Relaxed structures from a DFT study of gaseous TiCl4(PMe3); name: tetrachloro(trimethylphosphine)titanium

They can include metastable forms and fragments. An ion may have rearranged or come apart. Learned potentials proposed many of the starting structures.

The neutral form of TiCl4(PMe3) (3 C, 4 Cl, 9 H, 1 P and 1 Ti atoms, singlet), relaxed in ωB97X-D3(BJ):
18
pbc="F F F"
Ti -1.871 -1.141 0.806
Cl -2.716 -0.443 -1.117
Cl -3.642 -2.243 1.559
Cl -0.442 -2.83 0.758
Cl -1.667 0.332 2.443
C -0.119 1.868 -0.392
P 0.176 0.108 -0.075
C 1.597 0.076 1.049
C 0.812 -0.543 -1.642
H -0.926 1.97 -1.131
H -0.436 2.353 0.541
H 0.791 2.357 -0.771
H 1.887 -0.969 1.231
H 2.449 0.626 0.623
H 1.307 0.531 2.007
H 1.088 -1.598 -1.507
H 0.022 -0.482 -2.403
H 1.691 0.028 -1.978

The cation of TiCl4(PMe3) (3 C, 4 Cl, 9 H, 1 P and 1 Ti atoms, charge +1, doublet), relaxed in ωB97X-D3(BJ):
18
pbc="F F F"
Ti -2.202 -1.384 1.041
Cl -2.709 -0.555 -0.902
Cl -3.869 -2.439 1.824
Cl -0.514 -2.734 0.828
Cl -1.653 0.231 2.385
C -0.114 1.944 -0.433
P 0.392 0.246 -0.185
C 1.716 0.126 1.012
C 0.833 -0.539 -1.73
H -0.956 1.98 -1.138
H -0.416 2.385 0.526
H 0.739 2.508 -0.847
H 1.978 -0.929 1.171
H 2.593 0.67 0.622
H 1.398 0.575 1.963
H 1.095 -1.591 -1.55
H -0.013 -0.483 -2.429
H 1.702 -0.011 -2.158

The anion of TiCl4(PMe3) (3 C, 4 Cl, 9 H, 1 P and 1 Ti atoms, charge -1, doublet), relaxed in ωB97X-D3(BJ):
18
pbc="F F F"
Ti -1.9 -1.172 0.822
Cl -2.829 -0.321 -1.141
Cl -3.674 -2.455 1.616
Cl -0.339 -2.908 0.784
Cl -1.79 0.49 2.455
C -0.086 1.863 -0.401
P 0.157 0.09 -0.065
C 1.611 0.086 1.033
C 0.822 -0.532 -1.642
H -0.897 1.967 -1.136
H -0.404 2.35 0.532
H 0.832 2.34 -0.782
H 1.904 -0.958 1.217
H 2.457 0.644 0.603
H 1.315 0.535 1.993
H 1.099 -1.588 -1.509
H 0.023 -0.477 -2.395
H 1.697 0.046 -1.982

The neutral form of TiCl3(PMe3) (3 C, 3 Cl, 9 H, 1 P and 1 Ti atoms, doublet), relaxed in ωB97X-D3(BJ):
17
pbc="F F F"
Ti -0.826 -0.053 2.285
Cl -0.894 -2.299 2.389
Cl -2.6 1.246 1.914
Cl 1.079 0.784 3.156
C -1.17 -0.683 -1.264
P -0.018 0.014 -0.051
C 0.363 1.684 -0.643
C 1.517 -0.928 -0.242
H -0.749 -0.655 -2.28
H -2.108 -0.11 -1.237
H -1.392 -1.723 -0.984
H 0.756 1.665 -1.671
H 1.107 2.134 0.03
H -0.551 2.294 -0.607
H 1.881 -0.889 -1.28
H 1.331 -1.972 0.049
H 2.275 -0.51 0.436

The cation of TiCl3(PMe3) (3 C, 3 Cl, 9 H, 1 P and 1 Ti atoms, charge +1, singlet), relaxed in ωB97X-D3(BJ):
17
pbc="F F F"
Ti -0.774 -0.062 2.216
Cl -1.014 -2.185 2.319
Cl -2.502 1.157 1.903
Cl 0.964 0.822 3.094
C -1.193 -0.697 -1.215
P 0.033 0.003 -0.097
C 0.362 1.699 -0.606
C 1.557 -0.943 -0.26
H -0.811 -0.659 -2.247
H -2.127 -0.122 -1.15
H -1.393 -1.742 -0.94
H 0.725 1.706 -1.645
H 1.124 2.143 0.049
H -0.561 2.293 -0.539
H 1.903 -0.905 -1.304
H 1.377 -1.99 0.026
H 2.33 -0.519 0.396

The anion of TiCl3(PMe3) (3 C, 3 Cl, 9 H, 1 P and 1 Ti atoms, charge -1, triplet), relaxed in ωB97X-D3(BJ):
17
pbc="F F F"
Ti -0.842 -0.122 2.315
Cl -1.116 -2.499 2.33
Cl -2.76 1.269 2.001
Cl 1.125 0.821 3.299
C -1.13 -0.635 -1.285
P -0.013 0.003 0.012
C 0.394 1.673 -0.606
C 1.53 -0.921 -0.309
H -0.694 -0.561 -2.295
H -2.07 -0.065 -1.242
H -1.36 -1.685 -1.053
H 0.773 1.663 -1.641
H 1.148 2.112 0.065
H -0.513 2.294 -0.546
H 1.867 -0.834 -1.356
H 1.355 -1.977 -0.058
H 2.307 -0.536 0.368
